Relaxed structures: P21/m ZrS3(001) on Ia-3 Sc2O3(110)

4 cells of ZrS3(001) on 1 of Sc2O3(110), with [120] along [1-1-1]; the film is strained by −4.3% and −4.3% in the plane and +2.9% along its normal. The learned potential PET-MAD placed the film on the substrate, for up to three pairs of terminations. DFT then relaxed up to 6 Å on each side of the interface, with the rest of the substrate held and the rest of the film rigid, and the same atoms of each slab alone.

The interface (72 O, 72 S, 48 Sc and 24 Zr atoms), relaxed in r2SCAN+rVV10:
216
Lattice="8.5228 0 0 -2.8409 8.0354 0 0 0 60.48" pbc="T T F"
O 5.066 3.939 7.004
O 7.678 1.97 7.085
O 3.161 1.71 7.237
O 2.603 6.439 7.219
Sc 1.154 2.233 7.258
Sc 7.046 3.997 7.427
Sc 1.405 8.003 7.44
O 0.702 4.106 7.567
Sc 4.493 5.791 7.593
O -1.932 6.009 7.587
Sc 4.391 2.844 8.598
O 0.416 7.025 8.833
O 5.226 0.878 8.891
O 0.933 1.186 8.913
Sc 1.641 5.304 8.908
Sc 7.297 1.265 8.99
O 3.645 4.728 9.136
O 6.461 3.25 9.194
Sc -1.66 7.117 9.24
O 4.749 7.262 9.151
O 0.826 4.019 10.397
Sc 4.036 0.143 10.534
O 3.503 2.229 10.471
O 6.346 5.679 10.681
Sc 1.421 2.01 10.772
Sc 4.25 6.023 10.756
O 2.167 6.352 10.796
O 7.85 1.783 10.996
Sc -1.213 3.865 10.995
O -0.802 8.019 11.066
Sc 1.623 4.879 12.218
O 4.864 0.724 12.308
O 4.864 7.308 12.303
O 3.78 4.787 12.377
Sc 4.059 2.727 12.466
Sc -1.623 6.744 12.466
O 1.902 2.818 12.625
O 6.095 3.15 12.556
O -0.413 5.013 12.63
Sc 6.9 1.148 12.715
O -0.671 7.935 13.884
O 1.902 5.987 13.958
Sc 4.059 6.17 13.958
O -0.413 2.155 14.133
Sc 4.261 0 14.206
Sc -1.421 4.018 14.206
O 6.095 5.88 14.28
O 6.353 0.101 14.528
Sc 1.623 1.865 14.455
O 3.78 2.048 14.455
Sc -1.218 6.888 15.698
O 6.095 3.023 15.782
O 3.78 5.217 15.788
Sc 7.305 1.291 15.946
O -0.413 4.885 15.856
Sc 1.623 5.309 15.946
O 1.902 3.248 16.036
O 0.818 0.727 16.11
O 0.818 7.311 16.104
Sc 4.059 3.157 16.194
Sc 6.9 4.161 17.437
O -2.17 6.255 17.437
O 3.659 8.032 17.364
O 3.512 1.679 17.612
Sc 1.421 2.009 17.686
Sc 4.261 6.027 17.686
O -0.671 2.338 17.759
O 2.17 5.798 17.934
Sc 1.623 7.892 17.934
O 4.864 4.021 18.008
Sc 7.305 0.861 19.177
O 0.939 0.77 19.335
O 2.023 3.291 19.262
O -0.818 4.742 19.267
Sc 4.059 2.727 19.425
Sc -1.623 6.744 19.425
O 0.413 7.168 19.515
O 5.269 0.995 19.589
O 4.743 6.836 19.584
Sc 1.218 5.165 19.674
O 5.01 3.917 20.843
O 7.584 1.969 20.917
Sc 1.218 2.152 20.917
O 2.428 6.173 21.091
Sc 4.261 0 21.165
O 3.254 1.862 21.239
Sc -1.421 4.018 21.165
Sc 4.464 5.883 21.413
O -1.902 6.066 21.413
O 0.671 4.119 21.487
Sc 4.473 2.88 22.637
O 0.942 1.17 22.727
O 0.396 7.034 22.729
O 5.27 0.858 22.81
Sc 7.299 1.282 22.862
Sc 1.639 5.304 22.881
O 4.74 7.264 22.98
O 6.508 3.302 23.063
O 3.659 4.747 23.053
Sc -1.652 7.174 23.107
O 3.47 2.192 24.31
O 0.833 3.971 24.304
Sc 4.041 0.106 24.378
O 6.323 5.688 24.554
Sc 1.402 1.978 24.661
Sc 4.21 6.028 24.721
O 2.151 6.345 24.686
O 7.836 1.752 24.833
Sc -1.237 3.867 24.947
O -0.832 8.01 25.003
Sc 1.617 4.759 26.018
O 3.697 4.694 26.114
O 4.818 0.725 26.177
Sc 4.019 2.727 26.194
Sc -1.655 6.688 26.203
O 6.093 3.038 26.343
O 4.934 7.345 26.262
Sc 6.73 1.074 26.359
O 1.933 2.75 26.484
O -0.327 5.205 26.462
S 7.616 1.694 28.939
S 1.924 5.72 28.891
S -0.968 7.676 28.949
S 3.071 1.318 29.03
S 4.704 3.637 29.028
S 5.898 5.308 28.975
S 0.26 3.385 29.1
S 3.112 7.399 29.075
Zr 1.056 1.478 30.619
Zr 6.727 3.489 30.614
Zr 3.895 5.497 30.6
Zr 1.051 7.491 30.597
S 5.311 1.473 31.562
S 2.473 3.489 31.563
S -0.372 5.496 31.558
S 5.316 7.503 31.56
S 2.478 0.467 32.531
S -0.372 2.477 32.538
S 5.31 4.495 32.536
S 2.468 6.497 32.529
Zr 6.734 0.471 33.486
Zr 3.892 2.48 33.486
Zr 1.052 4.489 33.486
Zr -1.789 6.498 33.486
S 0.234 0.315 35.091
S 4.716 0.645 35.107
S 5.916 2.324 35.091
S 1.875 2.654 35.107
S 3.075 4.333 35.091
S -0.966 4.662 35.107
S 0.234 6.342 35.091
S 4.716 6.671 35.107
S 2.417 0.393 38.202
S 6.907 0.718 38.222
S -0.424 2.401 38.202
S 4.066 2.727 38.222
S 5.258 4.41 38.202
S 1.225 4.736 38.222
S 2.417 6.419 38.202
S -1.615 6.745 38.222
Zr 0.408 0.564 39.825
Zr 6.09 2.573 39.825
Zr 3.249 4.581 39.825
Zr 0.408 6.59 39.825
S 4.667 0.563 40.768
S 1.826 2.572 40.768
S -1.015 4.581 40.768
S 4.667 6.59 40.768
S 7.511 1.57 41.745
S 4.67 3.579 41.745
S 1.829 5.588 41.745
S -1.012 7.597 41.745
Zr 3.249 1.57 42.689
Zr 0.408 3.579 42.689
Zr 6.09 5.587 42.689
Zr 3.249 7.596 42.689
S 5.272 1.413 44.294
S 1.231 1.743 44.31
S 2.431 3.422 44.294
S 6.913 3.752 44.31
S -0.41 5.431 44.294
S 4.072 5.761 44.31
S 5.272 7.44 44.294
S 1.231 7.769 44.31
S 7.455 1.491 47.404
S 3.422 1.817 47.425
S 4.614 3.5 47.404
S 0.582 3.826 47.425
S 1.773 5.508 47.404
S 6.263 5.834 47.425
S -1.068 7.517 47.404
S 3.422 7.843 47.425
Zr 5.446 1.662 49.028
Zr 2.605 3.671 49.028
Zr -0.236 5.68 49.028
Zr 5.446 7.689 49.028
S 1.184 1.66 49.979
S 6.866 3.669 49.979
S 4.025 5.678 49.979
S 1.184 7.687 49.979
S 6.866 0.657 50.939
S 4.025 2.666 50.939
S 1.184 4.675 50.939
S -1.657 6.684 50.939
Zr 2.604 0.657 51.895
Zr -0.237 2.666 51.895
Zr 5.445 4.675 51.895
Zr 2.604 6.684 51.895
S 4.623 0.503 53.502
S 0.591 0.825 53.522
S 1.782 2.511 53.502
S 6.273 2.834 53.522
S -1.059 4.52 53.502
S 3.432 4.843 53.522
S 4.623 6.529 53.502
S 0.591 6.851 53.522

The strained slab of P21/m ZrS3(001) alone (72 S and 24 Zr atoms), relaxed in r2SCAN+rVV10:
96
Lattice="8.5228 0 0 -2.8409 8.0354 0 0 0 38.4" pbc="T T F"
S 3.047 1.299 6.945
S 7.538 1.619 6.933
S 0.207 3.309 6.946
S 4.696 3.627 6.935
S 5.888 5.316 6.945
S 1.856 5.637 6.933
S 3.048 7.327 6.946
S -0.986 7.644 6.935
Zr 1.028 1.454 8.551
Zr 6.71 3.463 8.551
Zr 3.869 5.472 8.551
Zr 1.028 7.481 8.551
S 5.289 1.454 9.505
S 2.448 3.463 9.505
S -0.393 5.472 9.505
S 5.289 7.481 9.505
S 2.449 0.45 10.475
S -0.392 2.458 10.475
S 5.29 4.467 10.475
S 2.449 6.476 10.475
Zr 6.71 0.449 11.429
Zr 3.869 2.458 11.429
Zr 1.028 4.467 11.429
Zr -1.813 6.476 11.429
S 0.211 0.293 13.034
S 4.693 0.623 13.05
S 5.893 2.302 13.034
S 1.852 2.631 13.05
S 3.052 4.311 13.034
S -0.989 4.64 13.05
S 0.211 6.32 13.034
S 4.693 6.649 13.05
S 2.393 0.37 16.144
S -0.447 2.379 16.144
S 5.234 4.388 16.144
S 2.393 6.397 16.144
S 6.884 0.696 16.165
S 4.043 2.705 16.165
S 1.202 4.714 16.165
S -1.639 6.723 16.165
Zr 0.384 0.542 17.768
Zr 6.066 2.55 17.768
Zr 3.225 4.559 17.768
Zr 0.384 6.568 17.768
S 4.644 0.541 18.711
S 1.803 2.55 18.711
S -1.038 4.559 18.711
S 4.644 6.568 18.711
S 7.487 1.548 19.687
S 4.646 3.557 19.687
S 1.806 5.566 19.687
S -1.035 7.574 19.687
Zr 3.225 1.548 20.631
Zr 0.384 3.557 20.631
Zr 6.066 5.565 20.631
Zr 3.225 7.574 20.631
S 5.249 1.391 22.237
S 2.408 3.4 22.237
S -0.433 5.409 22.237
S 5.249 7.418 22.237
S 1.208 1.721 22.253
S 6.89 3.73 22.253
S 4.049 5.739 22.253
S 1.208 7.747 22.253
S 7.431 1.469 25.347
S 4.591 3.478 25.347
S 1.75 5.486 25.347
S -1.091 7.495 25.347
S 3.399 1.795 25.367
S 0.558 3.804 25.367
S 6.24 5.812 25.367
S 3.399 7.821 25.367
Zr 5.422 1.64 26.971
Zr 2.581 3.649 26.971
Zr -0.259 5.658 26.971
Zr 5.422 7.666 26.971
S 1.16 1.638 27.922
S 6.842 3.647 27.922
S 4.001 5.656 27.922
S 1.16 7.665 27.922
S 6.843 0.635 28.882
S 4.002 2.644 28.882
S 1.161 4.653 28.882
S -1.68 6.662 28.882
Zr 2.58 0.635 29.838
Zr -0.261 2.644 29.838
Zr 5.421 4.653 29.838
Zr 2.58 6.662 29.838
S 4.6 0.48 31.445
S 1.759 2.489 31.445
S -1.082 4.498 31.445
S 4.6 6.507 31.445
S 0.568 0.803 31.465
S 6.25 2.812 31.465
S 3.409 4.821 31.465
S 0.568 6.829 31.465

The interface (72 O, 72 S, 48 Sc and 24 Zr atoms), relaxed in r2SCAN+rVV10:
216
Lattice="8.5228 0 0 -2.8409 8.0354 0 0 0 60.48" pbc="T T F"
O 5.252 0.991 7.141
O 0.885 1.275 7.056
O 0.315 6.831 7.05
Sc 4.626 2.942 7.172
O 3.568 4.7 7.213
Sc 1.642 5.369 7.334
Sc 7.327 1.28 7.357
O 6.525 3.292 7.369
O 4.826 7.355 7.413
Sc -1.615 7.319 7.5
O 0.819 4.048 8.536
Sc 4.08 0.155 8.554
O 3.53 2.274 8.694
O 6.374 5.714 8.844
Sc 4.32 6.022 8.795
Sc 1.431 2.044 8.859
O 2.201 6.366 8.962
O 2.016 0.049 9.215
O -0.637 1.825 9.224
Sc -1.215 3.912 9.155
Sc 1.647 4.875 10.426
O 4.854 0.717 10.456
O 3.778 4.79 10.543
O 4.861 7.302 10.473
Sc -1.639 6.75 10.644
Sc 4.061 2.735 10.669
O 6.09 3.157 10.727
O 1.902 2.85 10.802
O -0.4 5.02 10.802
Sc 6.887 1.134 10.894
O -0.671 7.935 12.039
O 1.902 5.987 12.112
Sc 4.059 6.17 12.112
O -0.413 2.155 12.287
Sc 4.261 0 12.361
Sc -1.421 4.018 12.361
O 6.095 5.88 12.434
Sc 1.623 1.865 12.609
O 3.78 2.048 12.609
O 6.353 0.101 12.683
O 6.095 3.023 13.937
O 3.78 5.217 13.942
Sc -1.218 6.888 13.852
O -0.413 4.885 14.01
Sc 7.305 1.291 14.1
Sc 1.623 5.309 14.1
O 1.902 3.248 14.19
O 0.818 0.727 14.264
Sc 4.059 3.157 14.349
O 0.818 7.311 14.259
O 3.659 8.032 15.518
Sc 6.9 4.161 15.592
O -2.17 6.255 15.592
O 3.512 1.679 15.766
Sc 1.421 2.009 15.84
Sc 4.261 6.027 15.84
O -0.671 2.338 15.914
O 2.17 5.798 16.088
Sc 1.623 7.892 16.088
O 4.864 4.021 16.162
Sc 7.305 0.861 17.331
O 2.023 3.291 17.416
O -0.818 4.742 17.421
O 0.939 0.77 17.49
Sc 4.059 2.727 17.58
Sc -1.623 6.744 17.58
O 5.269 0.995 17.743
O 4.743 6.836 17.738
O 0.413 7.168 17.67
Sc 1.218 5.165 17.828
O 5.01 3.917 18.997
O 7.584 1.969 19.071
Sc 1.218 2.152 19.071
O 2.428 6.173 19.246
Sc 4.261 0 19.319
Sc -1.421 4.018 19.319
O 3.254 1.862 19.393
O 0.671 4.119 19.642
Sc 4.464 5.883 19.568
O -1.902 6.066 19.568
Sc 4.464 2.87 20.811
O 0.939 1.2 20.901
O 0.413 7.04 20.896
O 5.269 0.867 20.969
Sc 7.305 1.291 21.059
Sc 1.623 5.309 21.059
O 4.743 7.266 21.149
O 6.5 3.294 21.218
O 3.659 4.745 21.223
Sc -1.623 7.174 21.307
Sc 4.052 0.152 22.531
O 3.511 2.234 22.526
O 0.804 4.033 22.463
O 6.354 5.701 22.734
Sc 1.42 2.009 22.758
Sc 4.272 6.031 22.774
O 2.177 6.373 22.85
Sc -1.197 3.875 23.001
O 2.013 0.001 23.13
O 7.862 1.789 23.051
O 4.899 0.765 24.329
Sc 1.659 4.925 24.284
O 3.776 4.797 24.385
O 4.869 7.327 24.391
Sc 4.072 2.754 24.527
O 1.926 2.836 24.617
O 6.134 3.148 24.637
Sc -1.643 6.746 24.615
O -0.41 5.031 24.701
Sc 6.965 1.175 24.906
O 1.928 6.047 25.941
Sc 4.026 6.254 25.937
O -0.708 7.968 25.953
Sc 4.304 0.014 26.104
Sc -1.399 4.047 26.098
O -0.318 2.287 26.222
Sc 1.7 1.807 26.291
O 5.924 5.626 26.288
O 3.719 2.051 26.442
O 6.293 0.091 26.538
S 6.542 3.314 28.898
S 3.721 5.349 28.89
S 0.876 7.355 28.917
S 0.901 1.331 28.98
S 2.519 3.671 28.97
S -0.311 5.665 28.959
S 5.376 7.695 28.998
S 5.366 1.629 29.057
Zr 7.403 1.515 30.582
Zr 4.557 3.52 30.559
Zr 1.722 5.532 30.553
Zr -1.124 7.524 30.572
S 3.138 1.508 31.521
S 0.299 3.524 31.519
S 5.979 5.522 31.517
S 3.142 7.534 31.521
S 0.304 0.503 32.499
S 5.976 2.523 32.496
S 3.137 4.526 32.484
S 0.306 6.528 32.49
Zr 4.561 0.505 33.444
Zr 1.72 2.514 33.444
Zr -1.12 4.522 33.444
Zr 4.561 6.531 33.444
S 6.585 0.348 35.049
S 3.744 2.357 35.049
S 0.903 4.366 35.049
S -1.938 6.375 35.049
S 2.544 0.678 35.065
S -0.297 2.687 35.065
S 5.385 4.696 35.065
S 2.544 6.705 35.065
S 0.245 0.426 38.16
S 4.735 0.752 38.18
S 5.927 2.435 38.16
S 1.894 2.761 38.18
S 3.086 4.443 38.16
S -0.947 4.769 38.18
S 0.245 6.452 38.16
S 4.735 6.778 38.18
Zr 6.759 0.597 39.783
Zr 3.918 2.606 39.783
Zr 1.077 4.615 39.783
Zr -1.764 6.624 39.783
S 2.495 0.597 40.726
S -0.346 2.606 40.726
S 5.336 4.614 40.726
S 2.495 6.623 40.726
S 5.339 1.603 41.703
S 2.498 3.612 41.703
S -0.343 5.621 41.703
S 5.339 7.63 41.703
Zr 1.077 1.603 42.647
Zr 6.759 3.612 42.647
Zr 3.918 5.621 42.647
Zr 1.077 7.63 42.647
S 3.1 1.447 44.252
S 7.582 1.776 44.268
S 0.259 3.456 44.252
S 4.741 3.785 44.268
S 5.941 5.464 44.252
S 1.9 5.794 44.268
S 3.1 7.473 44.252
S -0.941 7.803 44.268
S 5.283 1.524 47.362
S 1.25 1.85 47.383
S 2.442 3.533 47.362
S 6.932 3.859 47.383
S -0.399 5.542 47.362
S 4.091 5.868 47.383
S 5.283 7.551 47.362
S 1.25 7.877 47.383
Zr 3.274 1.695 48.986
Zr 0.433 3.704 48.986
Zr 6.115 5.713 48.986
Zr 3.274 7.722 48.986
S 7.535 1.694 49.937
S 4.694 3.703 49.937
S 1.853 5.711 49.937
S -0.988 7.72 49.937
S 4.694 0.69 50.897
S 1.853 2.699 50.897
S -0.988 4.708 50.897
S 4.694 6.717 50.897
Zr 0.432 0.691 51.853
Zr 6.114 2.699 51.853
Zr 3.273 4.708 51.853
Zr 0.432 6.717 51.853
S 2.451 0.536 53.46
S 6.942 0.858 53.48
S -0.39 2.545 53.46
S 4.101 2.867 53.48
S 5.292 4.553 53.46
S 1.26 4.876 53.48
S 2.451 6.562 53.46
S -1.581 6.885 53.48
